Relaxed structures: amorphous Ta55La18Nb16Hf11 oxide

A learned potential made each cell by melting and quenching, and DFT then relaxed it at 0 K.

A cell of the glass, with its volume free (Hf3La6Nb5O70Ta17), relaxed in r2SCAN+rVV10:
101
Lattice="11.1359 0 0 0 11.1359 0 0 0 11.1359" pbc="T T T"
O 6.777 6.012 0.129
O 2.013 2.909 0.178
O 9.085 1.661 0.282
O 8.693 9.988 0.266
Ta 10.066 0.135 0.379
O 4.918 4.279 0.594
O 0.66 6.485 0.644
O 4.505 7.256 0.823
Ta 2.061 1.229 1.076
Ta 7.967 6.942 1.215
O 2.359 10.269 1.278
O 6.235 2.39 1.939
O 6.884 8.347 1.894
O 0.348 1.084 1.955
La 0.437 8.415 2.062
La 4.479 9.087 2.146
O 3.381 1.69 2.273
O 8.525 5.461 2.264
O 10.09 10.381 2.252
Hf 4.43 3.497 2.354
O 2.653 4.481 2.415
O 6.157 10.718 2.693
O 9.224 7.828 2.776
O 2.621 7.531 2.893
Hf 8.095 9.716 2.971
O 8.313 0.697 3.261
O 5.425 5.07 3.296
O 0.226 6.304 3.387
Ta 6.522 1.29 3.466
Nb 2.065 5.869 3.46
Ta 10.762 0.368 3.845
Ta 9.407 6.145 3.917
O 5.007 2.708 4.224
O 10.056 4.361 4.205
O 0.678 2.043 4.339
O 1.041 10.375 4.346
O 4.538 8.998 4.467
O 9.661 9.997 4.559
O 7.459 2.766 4.656
Ta 6.378 4.34 4.713
O 7.459 8.915 4.748
O 7.754 5.641 4.825
O 2.696 5.334 5.098
O 6.016 0.335 5.234
O 9.713 1.233 5.322
Ta 10.456 3.018 5.414
O 9.878 7.33 5.396
O 3.217 11.127 5.719
O 1.441 7.959 5.817
Ta 4.86 10.044 5.917
Ta 8.849 9.058 6.044
La 2.627 2.324 6.054
Nb 1.676 9.847 6.274
O 5.515 4.595 6.378
O 0.613 3.496 6.639
O 0.826 0.568 6.716
La 7.636 1.353 6.794
O 9.085 3.388 6.795
La 3.586 6.706 6.79
O 5.692 8.431 6.885
O 10.926 9.376 6.87
O 3.333 9.12 7.032
O 8.242 10.402 7.135
Nb 11.101 7.349 7.183
O 10.322 5.653 7.31
O 4.549 1.817 7.464
O 9.094 7.993 7.716
O 3.287 4.22 7.824
O 5.515 10.71 7.925
O 1.63 6.652 7.968
Ta 5.217 3.597 8.06
Ta 10.094 4.079 8.366
Nb 0.289 0.674 8.541
O 6.824 2.657 8.509
O 1.811 2.029 8.596
O 10.278 2.133 8.637
O 1.653 10.233 8.58
Ta 5.557 8.836 8.765
O 4.698 7.18 9.107
O 10.973 7.614 9.212
O 5.745 4.889 9.269
Nb 4.684 0.735 9.365
O 0.662 4.558 9.407
O 10 10.741 9.352
Ta 2.412 3.546 9.549
O 8.885 4.414 9.646
O 7.194 8.707 9.551
O 4.242 2.755 9.711
Hf 9.257 8.809 9.685
O 4.268 9.828 9.893
Ta 1.243 6.523 10.073
O 2.938 5.402 10.251
O 6.075 0.909 10.406
O 2.379 8.055 10.358
Ta 2.079 9.906 10.426
O 0.739 0.624 10.589
O 3.139 0.601 10.603
Ta 4.853 5.939 10.763
La 7.229 3.165 10.888
O 9.24 7.393 11.115
O 0.255 9.42 11.086

A cell of the glass, with its volume free (Hf4La5Nb5O68Ta16), relaxed in r2SCAN+rVV10:
98
Lattice="11.245 0 0 0 11.245 0 0 0 11.245" pbc="T T T"
O 4.086 5.9 0.08
O 0.885 5.324 0.15
Ta 5.532 4.843 0.269
La 8.059 7.703 0.364
O 2.018 7.528 0.876
O 5.856 8.599 0.886
O 4.162 1.213 1.077
Nb 0.28 0.249 1.354
O 10.187 1.766 1.474
O 4.892 3.557 1.474
O 6.465 5.837 1.638
O 1.685 10.097 1.573
O 7.291 2.398 1.703
Ta 2.88 2.613 1.795
Ta 1.138 5.829 1.962
O 1.453 1.461 2.196
O 7.944 9.328 2.2
O 2.191 4.292 2.439
O 8.792 6.65 2.409
O 5.751 10.981 2.403
O 10.473 10.452 2.547
Hf 5.603 1.715 2.565
Ta 8.926 2.393 2.702
O 0.193 7.547 2.737
Ta 2.126 8.552 2.682
O 3.975 8.941 2.693
Ta 5.938 9.168 2.691
O 10.884 5.109 2.808
O 2.536 6.634 3.157
O 8.301 4.142 3.296
O 8.294 0.78 3.433
Ta 7.115 5.627 3.43
O 3.857 2.449 3.506
Ta 8.945 10.159 3.588
Ta 10.026 6.678 3.81
O 6.431 7.567 3.787
O 5.643 4.843 4.146
O 10.266 2.62 4.216
O 9.426 8.496 4.484
O 1.667 8.775 4.465
O 7.005 9.895 4.53
O 5.946 1.388 4.579
La 3.446 5.039 4.689
O 8.29 6.308 4.923
O 3.12 11.006 4.902
O 10.86 5.633 5.278
Nb 11.084 3.747 5.445
O 9.125 10.962 5.401
O 1.658 3.485 5.497
Nb 7.11 0.443 5.725
Hf 7.406 8.059 5.677
Ta 2.026 9.994 5.934
O 0.122 10.238 5.886
La 3.868 1.62 6.043
O 5.465 7.986 6.204
O 8.088 1.855 6.363
O 4.557 3.846 6.434
O 5.744 0.297 7.006
O 3.455 6.05 7.048
O 2.962 8.758 6.991
Ta 9.896 10.223 7.045
O 10.427 3.39 7.144
O 7.79 10.043 7.147
O 1.984 0.169 7.329
O 9.699 8.334 7.341
O 7.519 7.018 7.376
Ta 4.361 7.662 7.673
O 7.713 3.97 7.908
O 10.159 0.631 8.035
Nb 8.81 2.256 8.228
Ta 4.189 4.403 8.191
O 3.696 2.453 8.333
O 5.472 5.921 8.479
Ta 7.55 5.658 8.603
O 0.078 9.717 8.603
O 5.424 9.064 8.674
O 7.609 1.076 8.938
Nb 6.662 10.516 8.876
Ta 0.985 0.355 9.003
O 0.908 2.146 9.017
O 0.808 6.806 9.035
O 9.354 6.256 9.142
Ta 10.556 7.895 9.061
O 2.602 4.834 9.159
La 0.137 4.257 9.332
O 3.384 7.932 9.509
O 9.48 3.063 9.722
O 5.179 3.648 9.934
O 7.759 9.591 9.947
O 2.649 0.187 9.982
O 5.332 0.165 10.045
Hf 4.014 1.796 10.198
Hf 2.374 6.49 10.38
O 7.093 5.661 10.489
O 0.089 0.076 10.801
O 10.167 8.288 10.795
La 4.013 9.672 11.021
O 2.611 2.892 11.181

A cell of the glass, with its volume free (Hf3La6Nb5O70Ta17), relaxed in r2SCAN+rVV10:
101
Lattice="11.0483 0 0 0 11.0483 0 0 0 11.0483" pbc="T T T"
Nb 8.392 8.361 0.276
O 2.215 4.388 0.562
O 4.545 9.31 0.698
O 11.046 6.966 0.78
O 1.67 9.329 0.997
O 2.134 1.28 1.276
O 7.708 2.326 1.288
O 4.605 3.23 1.314
Ta 9.383 1.119 1.441
Ta 8.647 4.125 1.406
O 7.162 7.235 1.351
Ta 6.03 10.469 1.376
O 7.985 10.71 1.442
O 10.194 2.909 1.483
O 6.741 4.696 1.508
O 4.483 6.596 1.541
Ta 3.078 7.986 1.525
Nb 2.796 2.957 1.589
O 5.442 0.936 2.23
O 9.239 8.239 2.17
O 10.506 11.003 2.303
O 9.528 5.48 2.485
Hf 6.159 2.838 2.589
Ta 6.147 6.256 2.569
O 1.793 7.085 2.619
Ta 10.821 7.207 2.659
O 6.232 9.428 2.916
O 3.457 9.076 3.209
La 1.576 10.783 3.239
O 2.379 3.383 3.357
O 8 3.675 3.482
O 5.34 4.566 3.506
O 8.706 1.205 3.646
O 0.126 8.718 3.79
La 8.653 9.857 3.787
O 7.588 6.259 4.119
O 5.278 7.01 4.143
O 10.884 6.098 4.278
O 0.578 1.471 4.507
Ta 9.202 5.067 4.516
O 6.206 2.222 4.575
Nb 4.842 8.932 4.651
O 3.165 1.191 4.802
O 3.006 5.774 4.852
O 9.835 3.401 5.049
Ta 8.153 2.255 5.134
Ta 1.873 2.572 5.102
Nb 4.549 5.012 5.196
O 5.057 10.644 5.26
La 1.573 7.409 5.393
O 6.822 8.716 5.53
O 7.459 0.453 5.914
O 3.944 3.358 5.853
O 7.52 4.123 5.947
O 1.168 4.341 5.879
O 3.744 8.316 5.92
O 1.353 9.867 5.939
Hf 4.868 1.428 5.955
O 9.139 6.225 6.102
O 9.437 9.914 6.09
Hf 7.159 6.772 6.156
O 5.436 5.852 6.629
O 1.767 2.22 7.102
O 8.815 2.336 7.114
O 10.838 7.845 7.096
Ta 11.041 9.79 7.109
Ta 7.571 9.985 7.083
O 6.144 2.308 7.427
O 8.16 8.099 7.524
Ta 0.947 3.891 7.678
O 10.942 0.533 7.839
O 4.114 1.023 7.88
Ta 7.407 3.733 7.943
O 10.386 4.968 8.061
O 7.751 5.623 8.073
Ta 9.54 6.725 8.142
O 5.966 9.8 8.07
O 8.467 10.938 8.474
O 2.137 4.84 8.71
Ta 9.536 1.494 8.832
O 0.85 9.516 8.948
La 2.033 0.75 9.139
O 0.111 2.726 9.117
Nb 5.117 1.942 9.243
O 5.829 3.849 9.27
O 8.264 2.84 9.409
O 0.019 7.012 9.373
O 3.389 9.92 9.409
O 4.909 7.398 9.489
Ta 5.042 9.206 9.676
O 3.522 2.527 9.949
O 8.62 7.283 9.888
La 4.123 5.312 10.238
O 5.621 0.572 10.416
Ta 0.735 8.433 10.533
La 0.258 4.942 10.585
O 9.828 0.92 10.653
O 6.861 9.346 10.737
O 9.048 4.875 10.869
O 2.427 7.247 10.865
O 10.081 9.213 10.909

A cell of the glass, with its volume free (Hf4La6Nb5O72Ta17), relaxed in r2SCAN+rVV10:
104
Lattice="11.1257 0 0 0 11.1257 0 0 0 11.1257" pbc="T T T"
O 4.377 4.162 0.061
O 1.873 4.26 0.055
O 3.546 6.386 0.231
La 0.346 6.137 0.34
O 0.099 1.713 0.452
O 8.632 3.029 0.63
Nb 0.647 9.888 0.696
O 6.773 4.788 0.846
O 6.491 7.363 0.848
O 1.621 8.195 0.815
O 9.127 6.219 0.87
O 4.317 8.714 0.922
O 5.182 10.949 0.928
O 7.29 1.162 1.484
Nb 8.457 7.938 1.466
O 10.171 8.612 1.465
O 7.259 9.623 1.54
O 2.753 2.19 1.674
Hf 3.148 4.296 1.689
Ta 3.213 7.548 1.942
Ta 0.649 1.91 2.322
O 1.832 6.051 2.316
O 0.662 10.881 2.265
O 0.812 3.79 2.435
O 4.984 2.863 2.502
O 4.33 6.029 2.639
Nb 6.144 10.926 2.575
La 7.347 3.23 2.781
O 10.293 1.638 3.348
O 8.326 7.599 3.336
O 4.351 0.151 3.447
O 3.278 8.489 3.532
Ta 3.734 1.933 3.607
O 10.297 5.679 3.728
O 6.065 9.421 3.709
O 3.098 4.068 3.846
O 6.912 1.053 3.89
O 1.844 1.478 3.895
Hf 1.027 5.01 4.066
O 6.174 4.758 4.272
O 10.871 8.475 4.492
Ta 4.553 5.48 4.572
La 0.098 10.79 4.618
Ta 9.631 7.179 4.673
Hf 4.563 9.246 4.995
O 5.025 7.205 5.221
O 8.983 10.607 5.204
O 4.622 2.205 5.282
O 2.272 6.072 5.289
O 0.429 3.634 5.429
Ta 7.633 0.583 5.641
O 2.777 10.269 5.607
O 8.276 2.416 5.709
O 5.943 10.756 5.911
O 10.889 6.332 6.28
O 8.615 7.483 6.297
O 4.445 4.689 6.42
O 0.651 0.868 6.651
O 2.581 2.27 6.703
Ta 2.53 0.266 7.056
Ta 0.738 2.846 7.064
Ta 4.46 2.912 7.089
O 7.895 5.043 7.059
Ta 1.722 6.383 7.145
O 4.835 9.07 7.143
Nb 8.101 3.34 7.399
O 3.342 7.126 7.491
O 7.546 0.475 7.63
O 6.259 2.845 7.564
La 5.993 6.892 7.625
O 4.348 0.811 7.704
Nb 10.033 7.536 7.685
O 10.075 2.929 7.824
O 1.689 4.49 7.785
O 0.809 7.976 7.793
O 9.71 9.414 7.923
Ta 5.885 10.458 7.935
O 7.168 9.121 8.352
O 2.18 10.401 8.503
O 3.614 3.092 8.869
O 0.993 2.186 9.082
O 4.578 5.578 9.139
O 9.703 6.59 9.175
O 8.186 3.152 9.396
O 1.754 6.274 9.408
La 3.025 8.466 9.541
Ta 8.826 10.048 9.467
O 6.989 5.763 9.626
O 4.833 10.217 9.636
Ta 2.97 4.737 9.681
O 9.238 0.902 9.82
O 5.371 7.79 9.87
Ta 10.511 2.444 9.972
O 5.85 2.056 10.288
O 7.144 10.85 10.26
O 10.429 4.285 10.358
O 10.552 9.925 10.38
La 3.718 1.237 10.636
O 8.227 8.657 10.621
Hf 8.397 4.826 10.69
Ta 7.524 1.64 10.782
Ta 5.556 5.909 10.936
Ta 5.981 9.242 11.097
O 2.148 10.57 11.065

A cell of the glass, with its volume free (Hf3La6Nb5O70Ta17), relaxed in r2SCAN+rVV10:
101
Lattice="11.2334 0 0 0 11.2334 0 0 0 11.2334" pbc="T T T"
O 10.968 2.717 0.066
La 10.684 9.903 0.123
O 3.543 10.502 0.227
Ta 4.797 0.856 0.269
O 5.419 5.51 0.326
Hf 3.908 4.121 0.554
O 9.665 7.925 0.616
O 2.787 6.042 0.702
O 1.294 8.114 0.766
Ta 7.234 5.429 1
O 4.813 8.214 1.035
O 9.15 0.211 1.218
O 9.267 5.463 1.184
Nb 3.007 8.739 1.342
O 0.625 0.595 1.401
O 3.953 2.148 1.491
O 1.934 3.752 1.601
Ta 6.509 9.122 1.553
O 5.687 10.893 1.588
Ta 0.525 2.562 1.788
O 7.253 7.175 1.759
O 2.518 10.107 2.522
O 7.015 4.446 2.602
O 4.04 4.557 2.633
Ta 2.409 5.802 2.623
O 11.014 9.499 2.619
O 8.139 9.579 2.666
O 7.815 1.935 2.775
La 9.735 7.42 2.937
O 3.017 7.509 2.948
O 0.58 6.039 2.99
Ta 8.695 0.293 3.054
O 10.773 3.483 3.054
Ta 0.87 10.905 3.11
O 1.726 1.727 3.261
Ta 3.304 2.821 3.537
O 5.871 8.708 3.537
O 5.167 2.112 3.617
O 10.387 0.634 3.776
Ta 6.636 3.129 3.929
O 2.146 4.405 4.114
Ta 0.127 4.662 4.613
O 7.627 11.008 4.631
Nb 7.151 9.191 4.734
O 9.887 5.758 4.826
O 1.558 10.967 4.914
O 8.627 8.1 4.995
O 5.6 4.307 5.115
O 3.255 2.337 5.308
O 0.433 8.483 5.253
O 7.54 2.342 5.406
O 3.481 9.322 5.677
O 11.06 3.294 5.806
O 1.104 5.781 6.027
Ta 1.609 9.483 6.217
La 1.279 1.656 6.294
O 6.187 9.073 6.379
O 4.216 6.349 6.585
La 10.223 7.166 6.783
O 5.639 0.521 6.87
Ta 4.7 10.133 6.92
Ta 5.199 4.686 6.963
O 7.127 4.07 7.081
O 0.143 10.692 7.064
O 8.311 0.517 7.207
Ta 6.991 1.986 7.177
Ta 2.458 6.144 7.361
O 3.294 4.262 7.507
O 1.815 8.016 7.534
O 2.814 10.836 7.577
O 5.194 2.786 7.743
O 8.672 5.965 7.874
Nb 9.67 10.721 7.949
O 9.201 8.998 8.006
O 1.409 2.447 8.541
O 5.929 5.491 8.611
O 8.026 2.612 8.705
O 1.031 5.536 8.658
O 4.655 9.407 8.65
Nb 7.832 4.69 8.875
Hf 3.478 2.726 8.975
O 3.219 6.403 9.204
Nb 2.897 10.233 9.547
O 9.783 4.549 9.623
O 9.723 0.149 9.661
O 3.669 0.826 9.734
Hf 0.488 3.847 9.727
O 1.135 10.331 9.72
O 11.158 7.547 9.777
La 5.464 7.484 9.96
O 2.498 3.919 10.303
O 7.899 6.364 10.327
Ta 1.659 6.808 10.343
O 2.995 8.426 10.403
O 4.804 2.882 10.502
O 6.407 0.872 10.637
Ta 9.823 6.367 10.802
O 7.469 4 10.859
La 8.448 1.885 10.961
O 6.938 9.058 11.007
O 0.399 5.493 11.153
